Relaxed crystal structures

Mn3Ta2O8 (I41/a), relaxed in r2SCAN:
{"group": "I4_1/a", "origin": 1, "cell": {"a": 11.232, "c": 9.797}, "sites": [["Mn", "4a", 0, 0, 0], ["Mn", "4b", 0, 0, 0.5], ["Mn", "16f", 0.2072, 0.3869, 0.9663], ["Ta", "16f", 0.3041, 0.075, 0.0053], ["O", "16f", 0.9625, 0.1464, 0.1041], ["O", "16f", 0.2105, 0.1746, 0.1237], ["O", "16f", 0.3013, 0.434, 0.1295], ["O", "16f", 0.5499, 0.373, 0.1561]]}

Cd3Sb2O8 (I41/a), relaxed in r2SCAN:
{"group": "I4_1/a", "origin": 1, "cell": {"a": 11.641, "c": 9.875}, "sites": [["Cd", "4a", 0, 0, 0], ["Cd", "4b", 0, 0, 0.5], ["Cd", "16f", 0.2029, 0.3803, 0.9661], ["Sb", "16f", 0.2989, 0.0815, -0.0014], ["O", "16f", 0.9632, 0.1521, 0.1056], ["O", "16f", 0.2107, 0.193, 0.1112], ["O", "16f", 0.3037, 0.4518, 0.1274], ["O", "16f", 0.5591, 0.367, 0.1672]]}

Eu3Ta2O8 (I41/a), relaxed in r2SCAN:
{"group": "I4_1/a", "origin": 1, "cell": {"a": 12.011, "c": 10.222}, "sites": [["Eu", "4a", 0, 0, 0], ["Eu", "4b", 0, 0, 0.5], ["Eu", "16f", 0.2041, 0.3711, 0.9702], ["Ta", "16f", 0.3037, 0.0821, 0.9968], ["O", "16f", 0.9599, 0.1559, 0.1171], ["O", "16f", 0.2091, 0.1844, 0.0996], ["O", "16f", 0.3102, 0.4682, 0.1226], ["O", "16f", 0.559, 0.3629, 0.1864]]}

Ca3Bi2O8 (I41/a), relaxed in r2SCAN:
{"group": "I4_1/a", "origin": 1, "cell": {"a": 12.024, "c": 10.355}, "sites": [["Ca", "4a", 0, 0, 0], ["Ca", "4b", 0, 0, 0.5], ["Ca", "16f", 0.204, 0.3788, 0.9734], ["Bi", "16f", 0.3026, 0.0827, -0.0009], ["O", "16f", 0.958, 0.1492, 0.1068], ["O", "16f", 0.2163, 0.2027, 0.111], ["O", "16f", 0.3137, 0.4543, 0.1221], ["O", "16f", 0.5532, 0.3599, 0.1699]]}

Cd3Sb2O8 (C2/c), relaxed in r2SCAN:
{"group": "C2/c", "cell": {"a": 19.418, "b": 6.391, "c": 5.456, "beta": 91.04}, "sites": [["Cd", "4e", 0, 0.1385, 0.25], ["Cd", "8f", 0.2052, 0.1417, 0.2303], ["Sb", "8f", 0.116, 0.3662, 0.7276], ["O", "8f", 0.0661, 0.1375, 0.5881], ["O", "8f", 0.0691, 0.3907, 0.0526], ["O", "8f", 0.1754, 0.4189, 0.4254], ["O", "8f", 0.1928, 0.1785, 0.8323]]}

Cd3Sb2O8 (P-1), relaxed in r2SCAN:
{"group": "P-1", "cell": {"a": 10.074, "b": 6.405, "c": 5.449, "alpha": 90.38, "beta": 90.72, "gamma": 73.89}, "sites": [["Cd", "2i", -0.0065, 0.1418, 0.2522], ["Cd", "2i", 0.3836, 0.956, 0.2205], ["Cd", "2i", 0.4292, 0.6601, 0.7315], ["Sb", "2i", 0.2363, 0.2588, 0.7233], ["Sb", "2i", 0.2285, 0.529, 0.2259], ["O", "2i", 0.1343, 0.0773, 0.58], ["O", "2i", 0.1331, 0.8055, 0.0922], ["O", "2i", 0.1377, 0.3241, 0.0483], ["O", "2i", 0.137, 0.5414, 0.5523], ["O", "2i", 0.3504, 0.2589, 0.4135], ["O", "2i", 0.3497, 0.4262, 0.9241], ["O", "2i", 0.3891, 1.0024, 0.8234], ["O", "2i", 0.3834, 0.6423, 0.3382]]}

Cd3Sb2O8 (C2/m), relaxed in r2SCAN:
{"group": "C2/m", "cell": {"a": 10.815, "b": 6.19, "c": 5.62, "beta": 108.9}, "sites": [["Cd", "4i", 0.2868, 0, 0.8711], ["Cd", "2a", 0, 0, 0], ["Sb", "4h", 0, 0.2539, 0.5], ["O", "4i", 0.1049, 0, 0.4263], ["O", "4i", 0.4009, 0, 0.5907], ["O", "8j", 0.1167, 0.2395, 0.8479]]}
